Relaxed structures: Zn0.5625Cd0.4375Se/Hg0.125Zn0.5625Cd0.3125Se on Zn0.625Cd0.375Se(001)

Each layer is strained to the substrate's lattice, and an alloy is one quasirandom cell.

Bulk Hg0.125Zn0.5625Cd0.3125Se, strained in its (001) plane (5 Cd, 2 Hg, 16 Se and 9 Zn atoms), relaxed in r2SCAN+rVV10:
32
Lattice="8.235 0 0 0 8.235 0 0 0 11.78" pbc="T T T"
Zn 0.079 4.14 0.703
Zn 4.057 4.14 0.693
Hg 0.087 8.198 0.705
Zn 4.051 8.209 0.693
Se 6.183 4.133 1.923
Se 6.051 8.221 2.069
Se 2.072 4.135 2.17
Se 2.207 8.231 2.309
Zn 2.104 2.107 3.611
Hg 6.127 2.115 3.632
Zn 2.096 6.141 3.61
Cd 6.126 6.122 3.629
Se 0.112 6.174 5.016
Se 0.126 2.061 5.052
Se 3.987 2.182 5.198
Se 3.99 6.058 5.157
Cd 0.053 4.135 6.67
Zn 4.045 4.143 6.673
Cd 0.067 8.216 6.659
Cd 4.064 8.219 6.656
Se 6.055 4.226 8.076
Se 2.17 4.117 8.24
Se 6.183 8.122 8.211
Se 2.064 0.003 8.364
Zn 2.096 2.093 9.645
Cd 6.127 2.098 9.632
Zn 2.092 6.143 9.643
Zn 6.133 6.132 9.633
Se 0.006 6.038 10.937
Se 0.111 2.184 11.038
Se 4.1 6.173 11.067
Se 3.995 2.057 11.168

A superlattice of the two layers (17 Cd, 4 Hg, 48 Se and 27 Zn atoms), relaxed in r2SCAN:
96
Lattice="8.235 0 0 0 8.235 0 0 0 35.3097" pbc="T T T"
Zn 0.076 0.022 0.611
Zn 4.071 0.029 0.606
Zn 0.092 4.093 0.677
Cd 4.075 4.105 0.732
Se 6.187 0.013 1.867
Se 2.073 0.095 2.059
Se 6.319 4.123 2.079
Se 1.954 4.01 2.272
Zn 2.041 1.975 3.633
Cd 6.194 1.99 3.614
Cd 6.208 6.266 3.602
Cd 2.055 6.245 3.66
Se 0.113 1.924 5.127
Se 4.009 1.937 5.098
Se 4.147 6.28 5.243
Se 8.229 6.28 5.273
Zn 0.034 0.031 6.669
Zn 4.086 0.034 6.666
Cd 0.051 4.056 6.666
Cd 4.081 4.063 6.659
Se 6.188 0.124 7.975
Se 2.046 0.004 8.094
Se 6.182 4.001 8.221
Se 2.066 4.12 8.345
Zn 2.034 1.986 9.575
Zn 6.207 1.981 9.573
Zn 2.034 6.256 9.58
Cd 6.216 6.256 9.57
Se 4.123 1.9 10.87
Se 0.002 2.021 10.982
Se 4.011 6.316 10.999
Se 0.121 6.2 11.111
Cd 4.094 4.067 12.337
Zn 0.03 0.035 12.448
Zn 4.089 0.037 12.446
Zn 0.037 4.073 12.385
Se 6.172 0.009 13.758
Se 6.275 4.115 13.783
Se 2.063 0.133 13.856
Se 1.975 3.986 13.879
Cd 2.061 6.182 15.315
Zn 2.061 2.059 15.383
Cd 6.163 2.058 15.42
Cd 6.161 6.184 15.399
Se 3.982 2.059 16.914
Se 0.125 2.152 16.861
Se 0.028 6.076 16.959
Se 4.073 6.183 17.01
Zn 4.039 0.03 18.326
Zn 4.043 4.095 18.321
Hg 0.092 0.03 18.446
Zn 0.08 4.086 18.353
Se 6.17 4.089 19.559
Se 6.024 0.012 19.728
Se 2.072 4.105 19.824
Se 2.23 0.021 19.988
Zn 2.091 6.136 21.248
Cd 6.113 6.108 21.237
Zn 2.096 2.114 21.298
Hg 6.11 2.119 21.322
Se 0.096 6.175 22.645
Se 0.115 2.065 22.727
Se 3.99 6.054 22.794
Se 3.976 2.179 22.878
Cd 0.043 4.152 24.327
Zn 4.04 4.15 24.322
Cd 0.058 8.205 24.313
Cd 4.062 8.203 24.309
Se 6.042 4.231 25.728
Se 2.168 4.122 25.887
Se 6.174 8.125 25.872
Se 2.06 0.003 26.018
Zn 2.097 2.099 27.298
Cd 6.106 2.106 27.29
Zn 2.091 6.143 27.293
Zn 6.105 6.132 27.287
Se 8.228 6.013 28.561
Se 0.102 2.21 28.676
Se 4.085 6.171 28.74
Se 3.984 2.064 28.85
Zn 0.074 4.147 30.15
Hg 0.068 8.19 30.054
Zn 4.056 4.147 30.167
Zn 4.037 8.207 30.155
Se 6.193 4.163 31.399
Se 6.076 8.204 31.476
Se 2.054 4.15 31.638
Se 2.132 8.217 31.709
Zn 2.046 2.081 33.015
Hg 6.201 2.093 33.038
Zn 2.049 6.167 33.078
Cd 6.205 6.161 33.111
Se 3.994 1.998 34.487
Se 4.003 6.252 34.54
Se 0.136 2.08 34.56
Se 0.138 6.155 34.617
